Relaxed surfaces of Zr4MnCu (I422)

Miller indices refer to the conventional cell with roughly a = 6.7 Å, c = 5.2 Å. A slab's termination, or an adsorbate's site, needn't be the most stable one. Unless it was free, the lattice is the bulk crystal's, which may come from another functional.

A (211) slab (10 Cu, 10 Mn and 40 Zr atoms), relaxed in r2SCAN with the first 16 atoms held:
60
Lattice="9.1382 0 0 -4.6496 9.9753 0 0 0 26.6279" pbc="T T F"
Mn 6.894 4.266 11.376
Mn 0 9.254 11.376
Cu 4.65 3.905 12.668
Cu -2.244 8.893 12.668
Zr 0.08 4.761 12.907
Zr 2.325 9.749 12.907
Zr 0.861 1.241 13.279
Zr 3.95 1.221 13.349
Zr 3.105 6.228 13.279
Zr 6.194 6.209 13.349
Zr 6.974 2.689 13.721
Zr 0.08 7.676 13.721
Mn 2.405 3.545 13.96
Mn 4.65 8.532 13.96
Cu 0.161 3.184 15.252
Cu 2.405 8.172 15.252
Cu 2.213 0.351 7.56
Cu 4.458 5.339 7.56
Zr 6.89 1.319 7.893
Zr -0.004 6.307 7.893
Zr 0.663 2.646 8.182
Zr 2.907 7.633 8.182
Zr 3.77 2.674 8.32
Zr -3.124 7.661 8.32
Mn 2.154 4.939 8.649
Mn 4.399 9.927 8.649
Zr 6.821 4.108 8.697
Zr -0.073 9.096 8.697
Cu -0.014 4.603 10.056
Cu 2.23 9.591 10.056
Zr 2.273 0.45 10.259
Zr 4.517 5.438 10.259
Zr 5.316 1.977 10.635
Zr -1.578 6.965 10.635
Zr -0.74 1.9 10.71
Zr 1.504 6.887 10.71
Zr 2.287 3.384 11.082
Zr 4.532 8.372 11.082
Zr 4.743 4.079 15.505
Zr -2.151 9.067 15.505
Zr 5.551 0.544 15.887
Zr -1.343 5.531 15.887
Zr 8.635 0.507 15.971
Zr 1.741 5.495 15.971
Zr 2.546 1.985 16.406
Zr 4.791 6.972 16.406
Mn 7.033 2.867 16.557
Mn 0.139 7.855 16.557
Zr 0.236 3.337 17.935
Zr 2.48 8.325 17.935
Cu 4.84 2.498 17.956
Cu -2.054 7.486 17.956
Zr 3.296 4.864 18.304
Zr -3.598 9.852 18.304
Zr 6.355 4.785 18.408
Zr -0.539 9.773 18.408
Zr 7.176 1.237 18.648
Zr 0.282 6.225 18.648
Mn 2.64 2.165 19.318
Mn 4.884 7.152 19.318

A (101) slab (6 Cu, 6 Mn and 24 Zr atoms), relaxed in r2SCAN with the first 12 atoms held:
36
Lattice="5.3681 0 0 -2.821 10.638 0 0 0 26.0751" pbc="T T F"
Zr 2.684 3.536 11.625
Zr -1.411 8.855 11.625
Cu 0 4.339 12.006
Cu 1.274 9.658 12.006
Zr 0.082 1.507 12.369
Zr 1.356 6.826 12.369
Zr 2.739 0.871 13.707
Zr -1.356 6.19 13.707
Mn 4.095 3.358 14.069
Mn 0 8.677 14.069
Zr 1.411 4.161 14.45
Zr 2.684 9.48 14.45
Zr 4.029 0.197 7.684
Zr -0.066 5.516 7.684
Cu 1.326 0.947 7.948
Cu 2.6 6.266 7.948
Zr 2.598 3.456 8.388
Zr -1.497 8.775 8.388
Zr -0.153 2.834 9.543
Zr 1.121 8.153 9.543
Mn 1.235 5.294 9.973
Mn 2.508 10.613 9.973
Zr 2.687 0.787 10.301
Zr -1.407 6.106 10.301
Zr 0.157 1.589 15.813
Zr 1.43 6.908 15.813
Cu 2.829 2.423 16.161
Cu -1.265 7.742 16.161
Zr -1.226 4.928 16.468
Zr 0.048 10.247 16.468
Zr 1.37 4.295 17.757
Zr 2.644 9.614 17.757
Mn 1.58 1.421 18.368
Zr 4.256 2.369 18.42
Mn 2.854 6.74 18.368
Zr 0.161 7.688 18.42

A (310) slab (6 Cu, 6 Mn and 24 Zr atoms), relaxed in r2SCAN:
36
Lattice="5.2293 0 0 2.6146 10.6906 0 0 0 26.313" pbc="T T F"
Mn 2.844 4.069 7.609
Zr 6.516 6.543 7.741
Zr 6.528 10.403 7.756
Cu 5.362 4.104 7.852
Zr 1.263 1.655 8.417
Zr 3.848 8.775 8.423
Zr 3.937 6.024 9.599
Zr 3.889 2.476 9.75
Cu 5.18 10.604 10.057
Mn 7.779 10.609 10.066
Zr 6.504 8.024 10.161
Zr 1.361 4.506 10.283
Zr 1.258 1.801 11.698
Zr 3.898 8.818 11.786
Cu 2.607 6.333 12.092
Mn 5.248 6.332 12.115
Zr 3.924 3.865 12.397
Zr 3.883 0.217 12.517
Zr 6.498 8.213 13.796
Zr 1.309 4.565 13.918
Mn 2.632 2.098 14.198
Cu 5.221 2.097 14.222
Zr 3.898 10.301 14.526
Zr 3.873 6.629 14.616
Zr 3.975 3.923 16.03
Zr 3.889 0.405 16.151
Mn 2.549 8.511 16.247
Cu 5.18 8.517 16.256
Zr 6.504 5.953 16.565
Zr 1.322 2.406 16.715
Zr 3.878 6.775 17.896
Zr 3.847 10.346 17.889
Cu 2.748 4.327 18.462
Zr 3.902 1.887 18.57
Zr 6.527 8.72 18.557
Mn 5.459 4.361 18.705

A (112) slab (6 Cu, 6 Mn and 24 Zr atoms), relaxed in r2SCAN:
36
Lattice="5.3681 0 0 0 9.6078 0 0 0 27.8991" pbc="T T F"
Zr 1.527 7.285 7.763
Mn 5.233 9.508 7.893
Zr 2.581 0.777 8.348
Zr 2.795 4.009 8.411
Cu 0.1 4.898 8.383
Zr 4.08 7.212 9.203
Zr 5.327 2.313 9.603
Cu 4.036 0.004 10.505
Zr 1.339 8.746 10.46
Mn 4.095 4.755 10.641
Zr 1.455 5.715 10.578
Zr 2.564 2.414 11.111
Zr 4.304 7.186 12.198
Zr 0.112 0.916 12.714
Mn 2.822 9.594 12.728
Zr 0.13 3.939 12.873
Cu 2.821 4.805 12.863
Zr 1.565 7.198 13.658
Zr 2.803 2.394 14.242
Cu 1.547 0.002 15.037
Zr 4.239 8.743 15.027
Mn 1.547 4.79 15.171
Zr 4.257 5.72 15.185
Zr 0.064 2.382 15.702
Zr 1.804 7.218 16.788
Zr 2.914 0.912 17.322
Mn 0.274 9.56 17.258
Zr 3.03 3.943 17.44
Cu 0.333 4.808 17.394
Zr 4.41 7.118 18.296
Zr 0.288 2.409 18.697
Cu 4.269 0.094 19.517
Zr 1.573 8.814 19.488
Zr 1.788 5.581 19.551
Mn 4.504 4.704 20.005
Zr 2.841 2.482 20.137

A (312) slab (8 Cu, 8 Mn and 32 Zr atoms, net moment 0.4 μB), relaxed in r2SCAN with the first 20 atoms held:
48
Lattice="5.3681 0 0 -0.274 13.2567 0 0 0 27.8097" pbc="T T F"
Mn 1.274 5.055 11.422
Cu 3.821 11.683 11.422
Zr 3.958 5.699 12.035
Zr 1.191 7.859 11.959
Zr 0.082 0.678 12.54
Zr 2.684 2.837 12.465
Cu 0 3.482 13.077
Mn 2.547 10.11 13.077
Zr 2.465 12.914 13.614
Zr -0.137 10.754 13.69
Zr 3.958 7.892 14.12
Zr 1.356 5.733 14.195
Mn 4.095 1.908 14.732
Cu 1.274 8.537 14.732
Zr 1.411 2.552 15.345
Zr 4.012 4.712 15.269
Zr -0.137 12.947 15.775
Zr 2.629 10.788 15.85
Cu 2.821 0.335 16.387
Mn 0 6.963 16.387
Zr 4.099 0.993 7.75
Zr 1.158 12.112 7.854
Mn 3.748 8.105 7.984
Cu 1.373 1.607 8.214
Zr 1.086 8.895 8.848
Zr 3.795 11.052 8.754
Zr -0.102 5.941 9.221
Zr 2.628 3.805 9.348
Cu 2.546 6.596 9.673
Mn 0.009 0.032 9.828
Zr 5.244 2.838 10.309
Zr 2.725 0.649 10.369
Zr 3.903 8.838 10.814
Zr 1.14 11.024 10.796
Zr 2.69 7.611 17.025
Zr -0.065 9.781 16.966
Zr 4.153 2.612 17.447
Zr 1.468 4.718 17.471
Cu 4.142 5.355 18.044
Mn 1.276 12.111 18.146
Zr 1.367 1.672 18.559
Zr 3.896 12.779 18.614
Zr 2.672 9.768 18.939
Zr 0.109 7.559 19.08
Cu -0.016 10.462 19.571
Mn 2.94 3.618 19.842
Zr 2.68 6.452 20.048
Zr 0.253 4.461 20.149

A (211) slab (10 Cu, 10 Mn and 40 Zr atoms, net moment 0.8 μB), relaxed in r2SCAN with the first 20 atoms held:
60
Lattice="9.1382 0 0 -4.6496 9.9753 0 0 0 27.9199" pbc="T T F"
Cu 0.161 3.184 12.668
Cu 2.405 8.172 12.668
Zr 4.73 4.04 12.907
Zr -2.164 9.028 12.907
Zr 5.51 0.519 13.279
Zr 8.599 0.5 13.349
Zr -1.384 5.507 13.279
Zr 1.705 5.488 13.349
Zr 2.486 1.967 13.721
Zr 4.73 6.955 13.721
Mn 7.055 2.823 13.96
Mn 0.161 7.811 13.96
Cu 4.811 2.462 15.252
Cu -2.083 7.45 15.252
Zr 0.241 3.318 15.491
Zr 2.486 8.306 15.491
Zr 3.266 4.785 15.863
Zr 6.355 4.766 15.933
Zr -3.628 9.773 15.863
Zr -0.539 9.754 15.933
Cu -0.003 4.645 7.576
Zr 2.41 0.629 7.923
Zr 4.663 5.6 7.924
Zr 5.309 1.945 8.247
Zr -1.553 6.936 8.196
Zr 1.522 6.961 8.337
Zr -0.693 2.013 8.366
Zr 2.338 3.416 8.748
Mn 6.823 4.229 8.652
Zr 4.588 8.406 8.721
Mn -0.054 9.235 8.652
Cu 4.648 3.899 10.076
Cu -2.26 8.879 10.067
Zr 0.041 4.733 10.278
Zr 2.277 9.722 10.279
Zr 3.073 6.279 10.629
Zr 3.917 1.184 10.737
Zr 0.839 1.263 10.659
Zr 6.154 6.196 10.709
Zr 6.947 2.669 11.084
Zr 0.055 7.671 11.078
Mn 2.412 3.572 11.433
Mn 4.644 8.549 11.432
Zr 7.167 1.24 16.399
Zr 0.275 6.217 16.366
Mn 2.54 2.117 16.542
Mn 4.787 7.115 16.537
Cu 0.321 1.747 17.935
Zr 4.871 2.594 17.937
Cu 2.554 6.743 17.921
Zr -2.033 7.578 17.98
Zr -1.249 4.143 18.329
Zr 1.027 9.122 18.281
Zr 1.821 4.024 18.375
Zr 4.09 9.004 18.406
Zr 2.64 0.491 18.632
Zr 4.871 5.501 18.629
Mn 7.29 1.424 19.304
Mn 0.417 6.413 19.301
Cu -1.99 6.046 20.164

A (312) slab (8 Cu, 8 Mn and 32 Zr atoms, net moment 1.3 μB), relaxed in r2SCAN with the first 18 atoms held:
48
Lattice="5.3681 0 0 -0.274 13.2567 0 0 0 28.2398" pbc="T T F"
Zr 1.356 5.733 11.928
Zr 3.958 7.892 11.853
Mn 4.095 1.908 12.465
Cu 1.274 8.537 12.465
Zr 4.012 4.712 13.002
Zr 1.411 2.552 13.077
Zr -0.137 12.947 13.507
Zr 2.629 10.788 13.583
Cu 2.821 0.335 14.12
Mn 0 6.963 14.12
Zr 2.684 7.607 14.732
Zr -0.082 9.767 14.657
Zr 4.177 2.586 15.238
Zr 1.411 4.746 15.162
Cu 4.095 5.39 15.775
Mn 1.274 12.018 15.775
Zr 1.465 1.565 16.312
Zr 3.958 12.662 16.387
Mn 4.859 13.212 7.428
Zr 2.491 0.761 8.297
Zr 5.019 2.888 8.31
Zr 1.129 11.081 8.643
Mn 1.43 5.097 8.818
Zr 3.957 8.948 8.88
Cu 3.749 11.687 9.099
Zr 4.076 5.732 9.801
Zr 1.229 7.913 9.794
Zr 0.028 0.635 10.225
Zr 2.559 2.866 10.273
Cu -0.056 3.491 10.824
Mn 2.506 10.138 10.83
Zr -0.164 10.754 11.412
Zr 2.406 12.926 11.353
Zr 2.712 9.823 16.849
Zr 0.101 7.674 16.895
Mn 2.868 3.827 17.43
Cu 0.011 10.454 17.435
Zr 2.783 6.65 17.992
Zr 0.163 4.507 18.061
Zr 4.237 1.592 18.44
Zr 1.283 12.703 18.512
Cu 1.544 2.248 19.004
Mn 4.154 8.973 19.184
Zr 3.877 11.702 19.437
Zr 1.446 9.622 19.63
Zr 0.142 6.742 19.899
Zr 2.876 4.439 19.983
Cu 2.829 7.269 20.577

A (110) slab (4 Cu, 4 Mn and 16 Zr atoms, net moment 0.6 μB), relaxed in r2SCAN with the first 12 atoms held:
24
Lattice="5.3681 0 0 2.821 4.567 0 0 0 32.7025" pbc="T T F"
Zr 2.684 0 12.304
Mn 0 0 13.193
Cu 4.095 2.284 13.193
Zr 1.411 2.284 14.082
Zr 4.012 0.741 15.595
Zr 4.177 3.826 15.595
Zr 1.411 2.284 17.108
Cu 0 0 17.997
Mn 4.095 2.284 17.997
Zr 2.684 0 18.885
Zr 5.45 1.543 20.399
Zr 2.739 3.024 20.399
Zr 1.411 2.284 7.81
Mn 4.095 2.284 8.204
Cu 0 0 8.347
Zr 2.684 0 9.381
Zr 5.444 1.574 10.751
Zr 2.745 2.993 10.751
Zr 2.684 0 21.944
Mn 0 0 22.748
Cu 4.095 2.284 22.778
Zr 1.411 2.284 23.78
Zr 3.963 0.639 24.964
Zr 4.226 3.928 24.964

A (100) slab (8 Cu, 8 Mn and 32 Zr atoms), relaxed in r2SCAN with the first 16 atoms held:
48
Lattice="5.2293 0 0 0 13.4249 0 0 0 27.3641" pbc="T T F"
Zr 1.307 0.98 11.944
Zr 3.922 5.548 11.912
Zr 1.307 7.693 11.944
Zr 3.922 12.26 11.912
Zr 3.922 2.13 13.122
Zr 3.922 8.843 13.122
Zr 1.307 4.276 13.154
Zr 1.307 10.988 13.154
Mn 0 6.549 14.21
Cu 2.615 6.549 14.21
Mn 0 13.261 14.21
Cu 2.615 13.261 14.21
Zr 1.307 2.11 15.267
Zr 3.922 4.255 15.299
Zr 1.307 8.822 15.267
Zr 3.922 10.967 15.299
Mn 5.227 0.085 7.398
Mn 5.227 6.798 7.398
Cu 2.609 0.038 7.642
Cu 2.609 6.751 7.642
Zr 1.378 2.365 8.646
Zr 1.378 9.077 8.646
Zr 3.93 4.47 8.789
Zr 3.93 11.183 8.789
Zr 3.949 1.018 9.803
Zr 1.286 5.61 9.752
Zr 3.949 7.731 9.803
Zr 1.286 12.323 9.752
Cu 0.004 3.275 10.863
Mn 2.593 3.277 10.855
Cu 0.004 9.987 10.863
Mn 2.593 9.99 10.855
Zr 3.922 0.858 16.543
Zr 1.309 5.47 16.522
Zr 3.922 7.57 16.543
Zr 1.309 12.182 16.522
Mn 2.605 3.153 17.52
Cu 5.226 3.161 17.527
Mn 2.605 9.866 17.52
Cu 5.226 9.873 17.527
Zr 1.308 0.856 18.577
Zr 3.902 5.439 18.563
Zr 1.308 7.569 18.577
Zr 3.902 12.151 18.563
Zr 3.891 2.082 19.613
Zr 1.33 4.149 19.633
Zr 3.891 8.794 19.613
Zr 1.33 10.862 19.633

A (110) slab (8 Cu, 8 Mn and 32 Zr atoms), relaxed in r2SCAN:
48
Lattice="5.2293 0 0 0 9.3765 0 0 0 34.2156" pbc="T T F"
Zr 3.9 3.726 7.95
Zr 1.329 5.65 7.95
Zr 1.382 2.469 9.304
Zr 3.847 6.908 9.304
Mn 0 0 9.615
Cu 2.615 0 9.836
Mn 2.615 4.688 9.797
Cu 0 4.688 10.009
Zr 3.953 2.325 10.876
Zr 1.276 7.051 10.876
Zr 1.278 0.831 12.245
Zr 3.951 8.546 12.245
Zr 1.344 3.843 12.313
Zr 3.886 5.534 12.313
Zr 3.938 2.352 13.841
Zr 1.292 7.025 13.841
Cu 0 0 14.69
Mn 2.615 0 14.673
Mn 0 4.688 14.715
Cu 2.615 4.688 14.729
Zr 1.317 2.341 15.6
Zr 3.912 7.036 15.6
Zr 3.926 0.819 17.088
Zr 3.926 3.869 17.128
Zr 1.303 5.508 17.128
Zr 1.303 8.557 17.088
Zr 1.317 2.348 18.616
Zr 3.912 7.029 18.616
Mn 0 0 19.501
Cu 2.615 0 19.487
Cu 0 4.688 19.526
Mn 2.615 4.688 19.543
Zr 3.938 2.336 20.375
Zr 1.292 7.04 20.375
Zr 1.344 0.845 21.903
Zr 3.885 8.531 21.903
Zr 1.278 3.858 21.971
Zr 3.951 5.519 21.971
Zr 3.953 2.363 23.34
Zr 1.276 7.013 23.34
Cu 0 0 24.207
Mn 2.615 0 24.419
Cu 2.615 4.688 24.38
Mn 0 4.688 24.601
Zr 1.382 2.219 24.912
Zr 3.847 7.157 24.912
Zr 3.9 0.961 26.266
Zr 1.33 8.415 26.266

A (332) slab (8 Cu, 8 Mn and 32 Zr atoms), relaxed in r2SCAN:
48
Lattice="9.6078 0 0 0 9.1382 0 0 0 24.4618" pbc="T T F"
Mn 0.08 0.273 7.343
Cu 4.805 0.254 7.609
Zr 7.199 1.758 7.652
Zr 5.79 4.703 7.717
Zr 7.254 7.832 7.741
Zr 8.594 4.779 7.809
Cu 0.059 2.466 8.776
Mn 4.726 2.514 8.806
Zr 2.371 4.033 8.874
Zr 2.41 0.891 9.024
Zr 0.861 7.021 8.979
Zr 3.978 7.009 9
Zr 8.73 0.158 10.09
Zr 7.191 6.277 10.144
Zr 5.657 0.124 10.168
Zr 7.173 3.199 10.214
Mn 0.048 4.678 10.227
Cu 4.761 4.695 10.235
Zr 0.87 2.336 11.538
Zr 3.904 2.345 11.549
Zr 2.424 8.448 11.467
Zr 2.407 5.359 11.643
Cu 0.001 6.902 11.573
Mn 4.804 6.91 11.643
Zr 7.212 1.535 12.816
Mn 0 9.122 12.817
Zr 5.674 4.558 12.922
Zr 8.708 4.55 12.911
Cu 4.805 9.131 12.886
Zr 7.228 7.584 12.993
Mn 4.852 2.217 14.232
Cu 9.565 2.2 14.224
Zr 2.37 3.695 14.245
Zr 2.388 0.617 14.315
Zr 0.854 6.77 14.291
Zr 3.927 6.737 14.37
Zr 7.215 6.003 15.435
Zr 5.666 9.012 15.481
Zr 8.783 9.024 15.46
Zr 7.176 2.861 15.585
Cu 4.864 4.428 15.683
Mn 9.531 4.381 15.654
Zr 3.792 2.115 16.649
Zr 0.987 2.191 16.742
Zr 2.451 8.201 16.718
Zr 2.397 5.137 16.807
Cu 0.002 6.641 16.85
Mn 4.885 6.621 17.116

A (510) slab (10 Cu, 10 Mn and 40 Zr atoms, net moment 1.1 μB), relaxed in r2SCAN with the first 21 atoms held:
60
Lattice="5.2293 0 0 2.6146 17.0331 0 0 0 28.0257" pbc="T T F"
Zr 6.537 16.16 11.663
Zr 3.922 14.051 12.055
Zr 3.922 2.596 12.201
Zr 1.307 0.486 12.592
Mn 2.615 5.033 12.789
Cu 5.229 5.033 12.789
Zr 6.537 9.579 12.986
Zr 3.922 7.47 13.377
Zr 6.537 13.048 13.523
Zr 3.922 10.939 13.914
Cu 2.615 15.485 14.111
Mn 5.229 15.485 14.111
Zr 1.307 2.998 14.308
Zr 3.922 0.889 14.7
Zr 1.307 6.467 14.845
Zr 3.922 4.358 15.237
Cu 2.615 8.904 15.433
Mn 5.229 8.904 15.433
Zr 3.922 13.45 15.63
Zr 6.537 11.341 16.022
Zr 3.922 16.919 16.167
Mn 5.226 14.347 7.379
Cu 2.61 14.359 7.631
Zr 1.358 1.866 7.944
Zr 6.618 16.841 8.233
Zr 1.34 5.391 8.423
Mn 4.968 7.872 8.596
Zr 3.991 3.202 8.786
Cu 2.437 7.832 8.836
Zr 3.914 12.333 9.196
Zr 6.569 10.248 9.472
Zr 3.966 15.728 9.552
Zr 6.512 13.663 9.911
Cu 2.644 1.146 10.187
Mn 5.267 1.135 10.18
Zr 3.905 5.721 10.365
Zr 1.323 3.644 10.68
Zr 3.887 9.205 10.893
Zr 1.242 7.083 11.183
Mn 2.597 11.62 11.475
Cu 5.23 11.611 11.473
Zr 6.548 14.869 16.585
Cu 2.632 2.338 16.733
Mn 5.264 2.341 16.739
Zr 3.854 6.861 17.038
Zr 1.285 4.76 17.341
Zr 3.929 10.311 17.545
Zr 1.278 8.24 17.858
Mn 2.612 12.821 18.01
Cu 5.238 12.817 18.012
Zr 3.943 0.291 18.192
Zr 3.932 15.26 18.6
Zr 3.954 3.691 18.7
Zr 1.321 1.604 19.024
Cu 5.048 6.118 19.387
Zr 6.581 10.791 19.408
Mn 2.351 6.083 19.623
Zr 3.935 8.555 19.782
Zr 6.576 14.27 19.883
Zr 3.91 12.236 20.233

A (100) slab (8 Cu, 8 Mn and 32 Zr atoms), relaxed in r2SCAN:
48
Lattice="5.2293 0 0 0 13.4249 0 0 0 28.4209" pbc="T T F"
Mn 5.214 0.018 7.42
Cu 2.595 13.413 7.665
Zr 1.37 2.341 8.683
Zr 1.322 8.973 8.736
Zr 3.956 4.477 8.79
Zr 3.879 11.083 8.82
Zr 3.954 0.971 9.8
Zr 1.336 5.554 9.792
Zr 1.268 12.305 9.777
Zr 3.914 7.712 9.865
Mn 2.645 3.237 10.849
Cu 0.024 3.24 10.857
Mn 2.549 9.986 10.89
Cu 5.21 9.973 10.883
Zr 3.931 5.534 11.85
Zr 1.318 7.634 11.883
Zr 3.907 12.249 11.924
Zr 1.311 0.965 11.978
Zr 3.919 2.142 13.123
Zr 1.312 4.269 13.128
Zr 3.921 8.851 13.1
Zr 1.297 10.996 13.176
Cu 2.617 6.542 14.188
Mn 5.219 6.543 14.189
Cu 2.615 13.268 14.232
Mn 5.215 13.267 14.231
Zr 1.299 8.814 15.246
Zr 1.31 2.117 15.293
Zr 3.92 4.246 15.299
Zr 3.92 10.957 15.32
Zr 1.312 5.422 16.445
Zr 3.909 7.562 16.496
Zr 1.318 12.175 16.536
Zr 3.93 0.852 16.57
Mn 2.55 9.824 17.532
Cu 5.211 9.837 17.539
Cu 0.023 3.146 17.564
Mn 2.644 3.148 17.572
Zr 1.335 0.83 18.627
Zr 3.953 5.415 18.621
Zr 1.268 7.507 18.646
Zr 3.914 12.1 18.554
Zr 3.955 1.908 19.631
Zr 3.881 8.728 19.602
Zr 1.369 4.045 19.737
Zr 1.324 10.842 19.685
Cu 2.595 6.397 20.756
Mn 5.214 6.367 21.001

A (510) slab (10 Cu, 10 Mn and 40 Zr atoms, net moment 0.2 μB), relaxed in r2SCAN:
60
Lattice="5.2293 0 0 2.6146 17.0331 0 0 0 28.0768" pbc="T T F"
Zr 6.415 10.929 7.773
Mn 4.956 13.375 7.914
Cu 2.444 13.25 8.135
Zr 3.778 8.625 8.194
Zr 1.414 0.628 8.576
Zr 1.472 4.109 8.943
Zr 6.611 15.616 8.897
Mn 5.234 6.502 9.113
Cu 2.606 6.543 9.33
Zr 4.061 1.983 9.382
Zr 3.821 11.122 9.617
Zr 6.449 9.076 9.962
Zr 3.92 14.565 10.238
Zr 6.407 12.483 10.491
Mn 2.705 16.992 10.829
Cu 5.31 16.992 10.837
Zr 3.991 4.562 10.912
Zr 1.391 2.463 11.276
Zr 3.92 8.045 11.349
Zr 1.323 5.917 11.72
Mn 2.539 10.478 12.101
Cu 5.177 10.454 12.097
Zr 6.599 14.911 12.27
Zr 3.937 12.837 12.74
Zr 3.99 1.448 12.789
Zr 3.993 16.328 13.215
Cu 5.274 3.896 13.342
Mn 2.65 3.892 13.353
Zr 6.488 8.422 13.523
Zr 3.896 6.325 13.84
Zr 6.522 11.872 14.241
Zr 3.873 9.791 14.553
Cu 2.674 14.298 14.744
Mn 5.294 14.307 14.736
Zr 1.377 1.837 14.858
Zr 1.303 5.368 15.348
Zr 6.627 16.75 15.294
Zr 3.987 3.26 15.796
Cu 2.562 7.749 15.974
Mn 5.148 7.733 15.969
Zr 3.949 12.291 16.365
Zr 6.54 10.16 16.73
Zr 4.017 15.734 16.81
Cu 2.708 1.197 17.246
Zr 6.619 13.639 17.184
Mn 5.336 1.202 17.26
Zr 3.803 5.705 17.567
Zr 1.319 3.625 17.835
Zr 3.838 9.124 18.11
Zr 1.214 7.068 18.44
Zr 6.686 16.214 18.71
Cu 5.228 11.652 18.755
Mn 2.629 11.692 18.972
Zr 4.098 14.089 19.149
Zr 4.009 2.579 19.183
Zr 1.426 0.531 19.512
Cu 5.071 4.946 19.93
Zr 6.399 9.561 19.876
Mn 2.353 4.821 20.153
Zr 3.81 7.262 20.288
